Relaxed structures from a DFT study of the gas-phase reaction MoOCl4 + B(OH)(OSiH3)2 → Mo(OB(OSiH3)2)(OH)Cl4; second reactant: a molecular model of boron's hydroxyl, surface modeled: silica

They can include metastable forms and fragments. Learned potentials proposed many of the starting structures.

A free molecule (1 B, 4 Cl, 7 H, 1 Mo, 4 O and 2 Si atoms, singlet), relaxed in ωB97X-D3(BJ):
19
pbc="F F F"
Mo 1.681 -1.37 -0.713
Cl 3.044 0.53 -1.15
Cl 2.522 -2.396 -2.572
Cl 0.603 -3.318 -0.306
Cl 0.267 -0.311 -2.217
O 3.106 -1.716 0.368
H 3.912 -1.175 0.388
O 0.631 -0.559 0.518
B -0.666 0.014 0.564
O -1.707 -0.835 0.619
Si -3.337 -0.493 0.558
H -4.036 -1.796 0.539
H -3.635 0.279 -0.671
H -3.726 0.285 1.759
O -0.782 1.356 0.595
Si 0.315 2.606 0.45
H -0.341 3.789 1.054
H 1.549 2.267 1.195
H 0.601 2.842 -0.98
